Relaxed structures: Fm-3m RbF(100) on C2/m As2Te3(001)

8 cells of RbF(100) on 4 of As2Te3(001), with [01-1] along [1-10]; the film is strained by −1.1% and −4.6% in the plane and +1.4% along its normal. The learned potential PET-MAD placed the film on the substrate, for up to three pairs of terminations. DFT then relaxed up to 6 Å on each side of the interface, with the rest of the substrate held and the rest of the film rigid, and the same atoms of each slab alone.

The interface (48 As, 56 F, 56 Rb and 72 Te atoms), relaxed in r2SCAN+rVV10:
232
Lattice="2.0108 7.3267 0 -14.0758 7.3267 0 0 0 64" pbc="T T F"
As -10.04 6.978 7.778
As -6.018 6.978 7.778
As -1.996 6.978 7.778
As -12.05 14.304 7.778
Te -4.019 2.103 8.625
Te 0.003 2.103 8.625
Te -10.051 9.429 8.625
Te -6.029 9.429 8.625
Te -8.029 5.908 9.215
Te -4.008 5.908 9.215
Te 0.014 5.908 9.215
Te -10.04 13.234 9.215
As -2.014 1.299 10.594
As -12.068 8.626 10.594
As -8.047 8.626 10.594
As -4.025 8.626 10.594
Te -6.032 3.805 11.691
Te -2.01 3.805 11.691
Te -12.064 11.132 11.691
Te -8.043 11.132 11.691
Te -0.002 0.297 12.347
Te -10.056 7.623 12.347
Te -6.034 7.623 12.347
Te -2.012 7.623 12.347
As -4.022 2.824 13.443
As 0 2.824 13.443
As -10.054 10.151 13.443
As -6.032 10.151 13.443
Te -8.043 5.442 14.903
Te -4.022 5.442 14.903
Te 0 5.442 14.903
Te -10.054 12.769 14.903
Te -2.011 1.92 15.374
Te -12.065 9.246 15.374
Te -8.043 9.246 15.374
Te -4.022 9.246 15.374
As -6.032 4.353 16.401
As -2.011 4.353 16.401
As -12.065 11.68 16.401
As -8.043 11.68 16.401
As 0 0.545 17.654
As -10.054 7.871 17.654
As -6.032 7.871 17.654
As -2.011 7.871 17.654
Te -4.022 2.978 18.681
Te 0 2.978 18.681
Te -10.054 10.305 18.681
Te -6.033 10.305 18.681
Te -12.065 6.782 19.152
Te -8.043 6.782 19.152
Te -4.022 6.782 19.152
Te 0 6.782 19.152
As -2.011 2.074 20.612
As -12.065 9.4 20.612
As -8.043 9.4 20.612
As -4.022 9.4 20.612
Te -6.032 4.606 21.698
Te -2.011 4.606 21.698
Te -12.065 11.932 21.698
Te -8.043 11.932 21.698
Te 0 1.101 22.347
Te -10.054 8.428 22.347
Te -6.032 8.428 22.347
Te -2.011 8.428 22.347
As -4.022 3.634 23.433
As 0 3.634 23.433
As -10.054 10.96 23.433
As -6.032 10.96 23.433
Te -8.043 6.252 24.892
Te -4.022 6.252 24.892
Te 0 6.252 24.892
Te -10.054 13.579 24.892
Te -2.011 2.729 25.364
Te -12.065 10.056 25.364
Te -8.043 10.056 25.364
Te -4.022 10.056 25.364
As -6.032 5.162 26.39
As -2.011 5.162 26.39
As -12.065 12.489 26.39
As -8.043 12.489 26.39
As 0 1.355 27.644
As -10.054 8.681 27.644
As -6.032 8.681 27.644
As -2.011 8.681 27.644
Te -4.022 3.788 28.671
Te 0 3.788 28.671
Te -10.054 11.114 28.671
Te -6.032 11.114 28.671
Te -12.065 7.592 29.142
Te -8.043 7.592 29.142
Te -4.022 7.591 29.142
Te 0 7.591 29.142
As -2.011 2.883 30.602
As -12.065 10.21 30.602
As -8.043 10.21 30.602
As -4.022 10.21 30.602
Te -10.05 5.393 31.734
Te -6.026 5.396 31.737
Te -2.009 5.39 31.742
Te -12.064 12.715 31.737
Te 0.001 1.873 32.314
Te -10.049 9.209 32.325
Te -6.024 9.224 32.335
Te -2.007 9.214 32.323
As 0 4.343 33.461
As -8.054 4.384 33.463
As -4.024 4.369 33.459
As -10.066 11.683 33.463
Te -12.079 7.096 34.689
Te -8.019 7.117 34.699
Te -3.984 7.085 34.732
Te 0 7.066 34.726
Te -2 3.557 35.421
Te -12.044 10.898 35.42
Te -6.03 3.613 35.456
Te -8.032 10.956 35.454
As -1.981 6.022 36.223
As -10.039 6.121 36.204
As -6.01 6.086 36.232
As -12.04 13.383 36.197
Rb -0.839 2.279 39.056
Rb -4.598 3.168 39.09
Rb -11.151 8.703 39.076
Rb -6.37 11.4 39.14
F -2.23 4.584 39.192
F -6.002 5.465 39.201
F -13.52 7.318 39.237
Rb -7.386 7.796 39.184
F -12.532 10.991 39.249
Rb -10.14 12.332 39.222
Rb 0.161 5.945 39.283
F -9.752 6.389 39.259
Rb -3.623 6.878 39.267
F -1.216 8.218 39.251
F -4.993 9.139 39.275
F -8.769 10.058 39.271
F -0.842 2.28 41.956
F -4.608 3.198 41.969
Rb -2.225 4.555 41.997
Rb -6.001 5.473 42.001
F 0.164 5.94 42.038
Rb -9.763 6.402 42.015
F -3.605 6.852 42.031
Rb -13.527 7.328 42.006
F -7.366 7.77 41.997
Rb -1.212 8.243 42.018
F -11.142 8.687 41.963
Rb -4.983 9.156 42.026
Rb -8.76 10.058 42.021
Rb -12.53 10.964 42.012
F -6.374 11.436 41.985
F -10.145 12.353 42.012
Rb -0.84 2.276 44.833
Rb -4.61 3.192 44.833
F -2.222 4.565 44.833
F -5.992 5.481 44.833
Rb 0.166 5.939 44.833
F -9.763 6.397 44.833
Rb -3.605 6.855 44.833
F -13.533 7.313 44.833
Rb -7.375 7.771 44.833
F -1.217 8.229 44.833
Rb -11.145 8.687 44.833
F -4.987 9.145 44.833
F -8.757 10.06 44.833
F -12.528 10.976 44.833
Rb -6.37 11.434 44.833
Rb -10.14 12.35 44.833
F -0.84 2.276 47.667
F -4.61 3.192 47.667
Rb -2.222 4.565 47.667
Rb -5.992 5.481 47.667
F 0.166 5.939 47.667
Rb -9.763 6.397 47.667
F -3.605 6.855 47.667
Rb -13.533 7.313 47.667
F -7.375 7.771 47.667
Rb -1.217 8.229 47.667
F -11.145 8.687 47.667
Rb -4.987 9.145 47.667
Rb -8.757 10.06 47.667
Rb -12.528 10.976 47.667
F -6.37 11.434 47.667
F -10.14 12.35 47.667
Rb -0.84 2.276 50.501
Rb -4.61 3.192 50.501
F -2.222 4.565 50.501
F -5.992 5.481 50.501
Rb 0.166 5.939 50.501
F -9.763 6.397 50.501
Rb -3.605 6.855 50.501
F -13.533 7.313 50.501
Rb -7.375 7.771 50.501
F -1.217 8.229 50.501
Rb -11.145 8.687 50.501
F -4.987 9.145 50.501
F -8.757 10.06 50.501
F -12.528 10.976 50.501
Rb -6.37 11.434 50.501
Rb -10.14 12.35 50.501
Rb -2.214 4.573 53.33
Rb -5.984 5.489 53.33
Rb -9.754 6.405 53.33
Rb -13.524 7.321 53.33
Rb -1.208 8.236 53.33
Rb -4.979 9.152 53.33
Rb -8.749 10.068 53.33
Rb -12.519 10.984 53.33
F -0.835 2.283 53.365
F -4.605 3.198 53.365
F 0.17 5.946 53.365
F -3.6 6.862 53.365
F -7.37 7.777 53.365
F -11.14 8.693 53.365
F -6.365 11.441 53.365
F -10.135 12.357 53.365
F -2.223 4.565 56.113
F -5.994 5.481 56.113
F -9.764 6.397 56.113
F -13.534 7.312 56.113
F -1.218 8.228 56.113
F -4.988 9.144 56.113
F -8.758 10.06 56.113
F -12.529 10.976 56.113
Rb -0.84 2.276 56.18
Rb -4.61 3.192 56.18
Rb 0.166 5.939 56.18
Rb -3.604 6.855 56.18
Rb -7.375 7.771 56.18
Rb -11.145 8.687 56.18
Rb -6.369 11.434 56.18
Rb -10.14 12.35 56.18

The strained slab of Fm-3m RbF(100) alone (56 F and 56 Rb atoms), relaxed in r2SCAN+rVV10:
112
Lattice="2.0108 7.3267 0 -14.0758 7.3267 0 0 0 30.24" pbc="T T F"
Rb -0.838 2.274 6.609
Rb -4.613 3.191 6.606
Rb 0.166 5.939 6.602
Rb -3.602 6.853 6.604
Rb -7.373 7.767 6.611
Rb -11.144 8.688 6.604
Rb -6.364 11.431 6.604
Rb -10.141 12.348 6.608
F -2.223 4.561 6.673
F -5.993 5.479 6.672
F -9.764 6.393 6.671
F -13.533 7.311 6.677
F -1.216 8.229 6.667
F -4.99 9.14 6.669
F -8.756 10.058 6.674
F -12.531 10.975 6.666
F -0.838 2.279 9.433
F -4.609 3.192 9.427
F 0.166 5.941 9.427
F -3.601 6.859 9.428
F -7.372 7.77 9.431
F -11.141 8.689 9.433
F -6.362 11.438 9.43
F -10.14 12.351 9.43
Rb -2.221 4.569 9.465
Rb -5.984 5.483 9.469
Rb -9.761 6.396 9.463
Rb -13.531 7.316 9.472
Rb -1.211 8.23 9.46
Rb -4.986 9.145 9.464
Rb -8.75 10.063 9.467
Rb -12.525 10.977 9.46
Rb -0.836 2.273 12.291
Rb -4.606 3.189 12.291
F -2.218 4.562 12.291
F -5.989 5.478 12.291
Rb 0.169 5.936 12.291
F -9.759 6.394 12.291
Rb -3.601 6.852 12.291
F -13.529 7.31 12.291
Rb -7.371 7.768 12.291
F -1.213 8.226 12.291
Rb -11.141 8.684 12.291
F -4.983 9.142 12.291
F -8.754 10.057 12.291
F -12.524 10.973 12.291
Rb -6.366 11.431 12.291
Rb -10.136 12.347 12.291
F -0.836 2.273 15.125
F -4.606 3.189 15.125
Rb -2.218 4.562 15.125
Rb -5.989 5.478 15.125
F 0.169 5.936 15.125
Rb -9.759 6.394 15.125
F -3.601 6.852 15.125
Rb -13.529 7.31 15.125
F -7.371 7.768 15.125
Rb -1.213 8.226 15.125
F -11.141 8.684 15.125
Rb -4.983 9.142 15.125
Rb -8.754 10.057 15.125
Rb -12.524 10.973 15.125
F -6.366 11.431 15.125
F -10.136 12.347 15.125
Rb -0.836 2.273 17.959
Rb -4.606 3.189 17.959
F -2.218 4.562 17.959
F -5.989 5.478 17.959
Rb 0.169 5.936 17.959
F -9.759 6.394 17.959
Rb -3.601 6.852 17.959
F -13.529 7.31 17.959
Rb -7.371 7.768 17.959
F -1.213 8.226 17.959
Rb -11.141 8.684 17.959
F -4.983 9.142 17.959
F -8.754 10.057 17.959
F -12.524 10.973 17.959
Rb -6.366 11.431 17.959
Rb -10.136 12.347 17.959
F -0.831 2.279 20.823
F -4.601 3.195 20.823
Rb -2.21 4.57 20.788
Rb -5.98 5.486 20.788
F 0.174 5.943 20.823
Rb -9.75 6.402 20.788
F -3.596 6.859 20.823
Rb -13.521 7.317 20.788
F -7.366 7.774 20.823
Rb -1.204 8.233 20.788
F -11.137 8.69 20.823
Rb -4.975 9.149 20.788
Rb -8.745 10.065 20.788
Rb -12.515 10.981 20.788
F -6.361 11.438 20.823
F -10.131 12.354 20.823
Rb -0.836 2.273 23.638
Rb -4.606 3.189 23.638
F -2.219 4.562 23.571
F -5.99 5.478 23.571
Rb 0.17 5.936 23.638
F -9.76 6.393 23.571
Rb -3.601 6.852 23.638
F -13.53 7.309 23.571
Rb -7.371 7.768 23.638
F -1.214 8.225 23.571
Rb -11.141 8.684 23.638
F -4.984 9.141 23.571
F -8.755 10.057 23.571
F -12.525 10.973 23.571
Rb -6.366 11.431 23.638
Rb -10.136 12.347 23.638
